Relaxed crystal structures

Fe5O8 (R-3m), relaxed in r2SCAN:
{"group": "R-3m", "cell": {"a": 5.845, "c": 14.127}, "sites": [["Fe", "9d", 0.5, 0, 0.5], ["Fe", "6c", 0, 0, 0.3829], ["O", "6c", 0, 0, 0.2499], ["O", "18h", 0.1606, 0.8394, 0.0952]]}

Fe5O8 (P4332), relaxed in r2SCAN:
{"group": "P4_332", "cell": {"a": 8.265}, "sites": [["Fe", "8c", 0.2545, 0.2545, 0.2545], ["Fe", "12d", 0.125, 0.3641, 0.8859], ["O", "8c", 0.3873, 0.3873, 0.3873], ["O", "24e", 0.1088, 0.1373, 0.8636]]}

Fe3O5 (Cmcm), relaxed in r2SCAN:
{"group": "Cmcm", "cell": {"a": 3.831, "b": 9.623, "c": 9.554}, "sites": [["Fe", "4c", 0, 0.1817, 0.25], ["Fe", "8f", 0, 0.1439, 0.5691], ["O", "4c", 0, 0.7505, 0.25], ["O", "8f", 0, 0.0484, 0.117], ["O", "8f", 0, 0.3064, 0.0819]]}

Fe7O12 (R3), relaxed in r2SCAN:
{"group": "R3", "cell": {"a": 4.946, "c": 27.336}, "sites": [["Fe", "3a", 0, 0, 0.0724], ["Fe", "3a", 0, 0, 0.1759], ["Fe", "3a", 0, 0, 0.3233], ["Fe", "3a", 0, 0, 0.4309], ["Fe", "3a", 0, 0, 0.574], ["Fe", "3a", 0, 0, 0.6774], ["Fe", "3a", 0, 0, 0.8326], ["O", "9b", 0.6997, 0.0127, 0.1264], ["O", "9b", 0.3022, 0.0028, 0.3752], ["O", "9b", 0.7277, 0.0552, 0.6288], ["O", "9b", 0.329, -0.001, 0.8727]]}

Fe3O5 (Ima2), relaxed in r2SCAN:
{"group": "Ima2", "cell": {"a": 5.331, "b": 13.739, "c": 5.359}, "sites": [["Fe", "4a", 0, 0, 0], ["Fe", "4b", 0.25, 0.1329, 0.4972], ["Fe", "4b", 0.25, 0.7253, 0.6754], ["O", "4b", 0.25, 0.0546, 0.7622], ["O", "4b", 0.25, 0.0571, 0.2307], ["O", "4b", 0.25, 0.6075, 0.5204], ["O", "8c", 0.0244, 0.7175, 0.9504]]}

Fe7O8 (R3m), relaxed in r2SCAN:
{"group": "R3m", "cell": {"a": 5.912, "c": 14.867}, "sites": [["Fe", "3a", 0, 0, 0], ["Fe", "9b", 0.155, 0.845, 0.8272], ["Fe", "9b", 0.1564, 0.8436, 0.3313], ["O", "3a", 0, 0, 0.2403], ["O", "3a", 0, 0, 0.735], ["O", "9b", 0.1605, 0.8395, 0.0799], ["O", "9b", 0.1745, 0.8255, 0.5846]]}

Fe5O8 (Cmc21), relaxed in r2SCAN:
{"group": "Cmc2_1", "cell": {"a": 5.881, "b": 10.089, "c": 9.196}, "sites": [["Fe", "4a", 0, 0.1607, 0], ["Fe", "4a", 0, 0.3287, 0.2947], ["Fe", "4a", 0, 0.3314, 0.6849], ["Fe", "8b", 0.2448, 0.0803, 0.5057], ["O", "4a", 0, 0.0175, 0.1094], ["O", "4a", 0, 0.1711, 0.4051], ["O", "4a", 0, 0.3203, 0.8966], ["O", "4a", 0, 0.489, 0.1404], ["O", "8b", 0.2286, 0.2603, 0.1411], ["O", "8b", 0.2427, 0.4151, 0.4008]]}

Fe5O8 (P4332), relaxed in r2SCAN+U:
{"group": "P4_332", "cell": {"a": 8.333}, "sites": [["Fe", "8c", 0.2555, 0.2555, 0.2555], ["Fe", "12d", 0.125, 0.3641, 0.8859], ["O", "8c", 0.3886, 0.3886, 0.3886], ["O", "24e", 0.1078, 0.1368, 0.863]]}
